Relaxed structures from a DFT study of Ni substituting for Al at the metastable form of the coincidence interface of NiAl(110) with N-terminated wurtzite AlN(000-1)

They can include metastable forms and reference structures, such as a clean host or a free molecule. Learned potentials proposed many of the starting structures, and made any amorphous part.

A slab (Al97N44Ni55, net moment 6.8 μB), relaxed in r2SCAN with the first 38 atoms held:
196
Lattice="0 8.0993 0 -11.4542 0 0 0 0 35.63" pbc="T T F"
N -9.821 0.411 13.834
N -4.625 1.876 13.835
N -7.736 2.589 13.781
N -10.871 3.323 13.76
N -2.55 4.084 13.802
N -5.661 4.83 13.828
N -8.753 5.549 13.825
N -0.423 6.28 13.809
N -3.589 7.029 13.772
N -6.723 7.764 13.758
N -1.492 1.144 13.863
Al -2.197 5.852 14.303
Al -3.248 0.661 14.429
Al -6.376 1.395 14.372
Al -9.485 2.189 14.405
Al -10.5 5.042 14.375
Al -5.342 6.616 14.374
Al -1.157 2.929 14.454
Al -4.289 3.638 14.496
Al -7.391 4.315 14.469
Al -8.442 7.317 14.474
Al -0.1 8.026 14.504
Ni -9.312 3.598 16.742
Ni -6.408 7.71 16.663
Ni -3.569 7.716 16.778
Al -7.868 1.613 16.922
Al -4.984 1.639 16.898
Al -2.144 1.629 16.937
Ni -6.478 3.649 16.888
Ni -0.73 3.635 16.87
Ni -3.63 3.664 16.94
Ni -9.245 7.667 16.92
Al -10.753 1.602 16.951
Al -10.72 5.675 17.004
Al -7.865 5.667 16.959
Al -5.024 5.658 16.972
Al -2.141 5.668 17.018
Ni -0.677 7.699 16.954
N -6.366 1.45 6.546
N -4.283 3.671 6.541
N -10.532 5.139 6.515
N -0.119 8.079 6.5
N -3.243 0.728 6.624
N -9.49 2.199 6.629
N -1.164 2.924 6.631
N -7.407 4.399 6.618
N -2.197 5.879 6.639
N -5.324 6.611 6.551
N -8.446 7.353 6.626
Al -9.89 0.412 6.948
Al -1.443 1.11 6.947
Al -4.662 1.942 6.921
Al -5.611 4.865 6.919
Al -0.391 6.337 6.904
Al -6.646 7.802 6.928
Al -7.696 2.594 6.962
Al -10.859 3.439 6.965
Al -2.587 4.093 6.974
Al -8.842 5.564 6.952
Al -3.63 7.045 6.976
N -9.813 0.405 8.892
N -1.506 1.153 8.892
N -4.601 1.864 8.895
N -7.754 2.628 8.901
N -10.869 3.333 8.91
N -2.522 4.093 8.912
N -5.671 4.809 8.892
N -8.77 5.562 8.896
N -0.459 6.295 8.902
N -3.558 7.034 8.92
N -6.716 7.764 8.903
Al -3.238 0.702 9.441
Al -6.358 1.428 9.38
Al -9.488 2.158 9.433
Al -1.162 2.898 9.439
Al -4.287 3.633 9.395
Al -7.402 4.382 9.434
Al -10.53 5.114 9.389
Al -2.183 5.85 9.442
Al -5.333 6.575 9.38
Al -8.447 7.32 9.431
Al -0.121 8.058 9.394
N -6.363 1.452 11.326
N -9.49 2.177 11.346
N -4.291 3.659 11.337
N -10.521 5.129 11.338
N -5.331 6.599 11.326
N -8.465 7.338 11.348
N -0.123 8.087 11.344
N -3.239 0.723 11.366
N -1.17 2.917 11.353
N -7.407 4.394 11.354
N -2.197 5.866 11.37
Al -6.712 7.788 11.837
Al -9.833 0.425 11.903
Al -1.493 1.164 11.92
Al -4.625 1.907 11.886
Al -7.742 2.629 11.862
Al -10.872 3.365 11.854
Al -2.551 4.099 11.882
Al -5.661 4.844 11.888
Al -8.776 5.579 11.894
Al -0.437 6.321 11.872
Al -3.59 7.057 11.851
Al -10.717 3.633 18.891
Al -7.883 3.632 18.891
Al -5.025 3.645 18.93
Al -2.145 3.646 18.925
Al -10.717 7.691 18.942
Al -7.833 7.693 18.89
Al -5.02 7.705 18.854
Al -2.168 7.701 18.914
Ni -9.283 1.591 18.955
Ni -6.432 1.634 18.951
Ni -3.596 1.637 18.978
Ni -0.72 1.614 18.979
Ni -9.268 5.666 18.991
Ni -6.445 5.654 18.994
Ni -3.606 5.678 18.968
Ni -0.7 5.671 18.974
Ni -9.294 3.64 20.924
Ni -0.705 3.641 20.932
Ni -6.432 7.693 20.922
Ni -3.594 7.7 20.937
Al -10.723 1.617 20.963
Al -7.86 1.616 20.971
Al -5.016 1.618 20.976
Al -2.155 1.618 20.98
Ni -6.442 3.645 20.971
Ni -3.585 3.645 20.967
Al -10.729 5.667 20.973
Al -7.863 5.668 20.986
Al -5.007 5.674 20.98
Al -2.151 5.673 20.974
Ni -9.279 7.692 20.969
Ni -0.717 7.696 20.968
Ni -9.294 1.612 22.982
Ni -6.437 1.632 23
Ni -3.602 1.62 23.007
Ni -0.697 1.608 22.975
Al -10.721 3.644 22.977
Al -7.883 3.64 22.985
Al -5.019 3.642 23.001
Al -2.13 3.643 22.969
Ni -9.302 5.676 22.984
Ni -6.432 5.653 22.988
Ni -3.583 5.661 23.001
Ni -0.709 5.681 22.986
Al -10.715 7.694 22.993
Al -7.852 7.697 23
Al -5.022 7.694 22.995
Al -2.164 7.693 23
Al -10.708 1.622 25.001
Al -7.87 1.622 25.003
Al -2.135 1.617 24.958
Ni -6.471 3.647 25.033
Ni -3.571 3.637 24.979
Ni -0.687 3.644 25.003
Al -10.729 5.673 24.996
Al -7.87 5.67 24.974
Al -5.011 5.7 25.026
Al -2.133 5.677 24.994
Ni -0.668 7.7 25.015
Al -5.045 1.584 25.073
Ni -9.285 3.651 25.052
Ni -9.265 7.697 25.075
Ni -6.465 7.688 25.058
Ni -3.626 7.7 25.056
Ni -0.722 1.629 26.94
Ni -6.462 5.636 26.93
Ni -9.292 5.695 26.933
Ni -9.287 1.609 26.989
Ni -3.506 1.601 26.96
Ni -6.533 1.693 27.032
Al -4.965 3.651 26.953
Al -2.151 3.666 26.989
Ni -3.556 5.717 26.994
Ni -0.682 5.679 27.014
Al -2.123 7.695 26.965
Al -10.699 3.646 27.078
Al -10.659 7.705 27.116
Al -7.92 3.65 27.208
Al -7.77 7.687 27.227
Ni -5.14 7.737 27.172
Ni -7.922 5.521 28.85
Al -4.978 1.555 28.897
Ni -6.18 3.722 28.882
Ni -3.563 3.673 28.913
Ni -0.792 3.674 28.903
Al -5.084 5.851 28.93
Ni -3.455 7.714 28.869
Ni -0.776 7.696 28.909
Al -10.829 1.64 28.959
Al -10.625 5.664 29.01
Al -2.143 1.648 29.148
Al -2.143 5.681 29.137

A slab (Al97N44Ni55, net moment 7.4 μB), relaxed in r2SCAN with the first 38 atoms held:
196
Lattice="0 8.0993 0 -11.4542 0 0 0 0 35.63" pbc="T T F"
N -9.821 0.411 13.834
N -4.625 1.876 13.835
N -7.736 2.589 13.781
N -10.871 3.323 13.76
N -2.55 4.084 13.802
N -5.661 4.83 13.828
N -8.753 5.549 13.825
N -0.423 6.28 13.809
N -3.589 7.029 13.772
N -6.723 7.764 13.758
N -1.492 1.144 13.863
Al -2.197 5.852 14.303
Al -3.248 0.661 14.429
Al -6.376 1.395 14.372
Al -9.485 2.189 14.405
Al -10.5 5.042 14.375
Al -5.342 6.616 14.374
Al -1.157 2.929 14.454
Al -4.289 3.638 14.496
Al -7.391 4.315 14.469
Al -8.442 7.317 14.474
Al -0.1 8.026 14.504
Ni -9.312 3.598 16.742
Ni -6.408 7.71 16.663
Ni -3.569 7.716 16.778
Al -7.868 1.613 16.922
Al -4.984 1.639 16.898
Al -2.144 1.629 16.937
Ni -6.478 3.649 16.888
Ni -0.73 3.635 16.87
Ni -3.63 3.664 16.94
Ni -9.245 7.667 16.92
Al -10.753 1.602 16.951
Al -10.72 5.675 17.004
Al -7.865 5.667 16.959
Al -5.024 5.658 16.972
Al -2.141 5.668 17.018
Ni -0.677 7.699 16.954
N -6.366 1.45 6.546
N -4.283 3.671 6.541
N -10.532 5.139 6.515
N -0.119 8.079 6.5
N -3.243 0.728 6.624
N -9.49 2.199 6.629
N -1.164 2.924 6.631
N -7.407 4.399 6.618
N -2.197 5.879 6.639
N -5.324 6.611 6.552
N -8.446 7.353 6.626
Al -9.89 0.412 6.948
Al -1.443 1.11 6.947
Al -4.662 1.942 6.921
Al -5.611 4.865 6.919
Al -0.391 6.337 6.904
Al -6.646 7.802 6.928
Al -7.696 2.594 6.962
Al -10.859 3.439 6.965
Al -2.588 4.093 6.974
Al -8.842 5.564 6.952
Al -3.629 7.045 6.976
N -9.813 0.405 8.892
N -1.506 1.153 8.892
N -4.601 1.864 8.894
N -7.755 2.628 8.901
N -10.869 3.333 8.91
N -2.522 4.093 8.911
N -5.671 4.809 8.892
N -8.77 5.562 8.896
N -0.459 6.295 8.902
N -3.558 7.034 8.92
N -6.716 7.764 8.903
Al -3.238 0.702 9.441
Al -6.358 1.428 9.38
Al -9.488 2.158 9.433
Al -1.162 2.898 9.439
Al -4.287 3.633 9.395
Al -7.402 4.382 9.434
Al -10.53 5.114 9.389
Al -2.183 5.85 9.442
Al -5.333 6.575 9.38
Al -8.447 7.32 9.431
Al -0.121 8.058 9.394
N -6.363 1.452 11.326
N -9.49 2.177 11.346
N -4.291 3.659 11.337
N -10.521 5.129 11.338
N -5.331 6.599 11.325
N -8.465 7.338 11.348
N -0.123 8.087 11.344
N -3.239 0.723 11.365
N -1.17 2.917 11.353
N -7.407 4.394 11.354
N -2.197 5.866 11.37
Al -6.712 7.788 11.837
Al -9.833 0.425 11.903
Al -1.493 1.164 11.92
Al -4.625 1.907 11.886
Al -7.742 2.629 11.862
Al -10.872 3.365 11.854
Al -2.551 4.099 11.882
Al -5.661 4.844 11.888
Al -8.776 5.579 11.894
Al -0.437 6.321 11.871
Al -3.59 7.057 11.851
Al -10.716 3.633 18.892
Al -7.886 3.632 18.89
Al -5.026 3.645 18.93
Al -2.144 3.646 18.926
Al -10.715 7.69 18.94
Al -7.833 7.693 18.891
Al -5.023 7.705 18.854
Al -2.169 7.701 18.912
Ni -9.284 1.591 18.953
Ni -6.434 1.635 18.952
Ni -3.597 1.637 18.98
Ni -0.718 1.614 18.977
Ni -9.268 5.665 18.99
Ni -6.447 5.654 18.996
Ni -3.607 5.677 18.97
Ni -0.698 5.671 18.974
Ni -9.292 3.639 20.932
Ni -0.701 3.64 20.935
Ni -6.437 7.692 20.931
Ni -3.596 7.699 20.935
Al -10.721 1.618 20.966
Al -7.864 1.616 20.97
Al -5.02 1.618 20.974
Al -2.151 1.619 20.973
Ni -6.45 3.645 20.965
Ni -3.586 3.646 20.968
Al -10.726 5.667 20.976
Al -7.869 5.668 20.989
Al -5.012 5.673 20.981
Al -2.146 5.673 20.971
Ni -9.281 7.693 20.968
Ni -0.711 7.698 20.961
Ni -9.291 1.614 22.992
Ni -6.446 1.63 22.998
Ni -3.596 1.621 22.989
Ni -0.696 1.612 22.972
Al -10.719 3.643 22.985
Al -7.886 3.641 22.994
Al -5.022 3.644 22.991
Al -2.128 3.644 22.972
Ni -9.299 5.677 22.997
Ni -6.445 5.655 22.991
Ni -3.578 5.666 22.988
Ni -0.704 5.677 22.992
Al -10.717 7.695 22.992
Al -7.858 7.697 23.008
Al -5.028 7.694 22.994
Al -2.151 7.694 22.983
Al -10.71 1.619 25.007
Al -7.867 1.617 25.023
Al -5.034 1.619 25.027
Al -2.15 1.617 24.958
Ni -3.575 3.648 24.977
Ni -0.682 3.638 25.016
Ni -6.478 3.65 25.038
Al -10.736 5.669 25.002
Al -7.866 5.672 25.002
Al -5.017 5.675 25.003
Al -2.134 5.676 24.993
Ni -3.61 7.697 25.017
Ni -0.672 7.701 25.018
Ni -9.29 3.644 25.072
Ni -9.282 7.692 25.069
Ni -6.464 7.695 25.096
Ni -0.775 1.62 26.915
Ni -9.327 5.679 26.931
Ni -9.259 1.606 26.984
Ni -3.545 1.605 26.983
Al -4.972 3.644 26.97
Al -2.156 3.67 26.978
Ni -6.43 5.662 26.994
Ni -3.577 5.7 26.99
Ni -0.678 5.675 27.016
Al -2.137 7.68 26.967
Ni -6.48 1.643 27.056
Al -10.7 3.59 27.128
Al -10.68 7.746 27.138
Al -5.061 7.714 27.118
Al -7.904 3.641 27.201
Al -7.87 7.67 27.229
Ni -7.98 5.496 28.849
Ni -10.921 1.632 28.855
Ni -6.203 3.701 28.894
Ni -3.535 3.662 28.92
Ni -0.823 3.695 28.897
Ni -3.494 7.716 28.907
Ni -0.806 7.665 28.898
Al -4.937 1.633 29.037
Al -10.635 5.663 29.005
Al -2.089 1.635 29.127
Al -5.004 5.73 29.07
Al -2.147 5.682 29.136
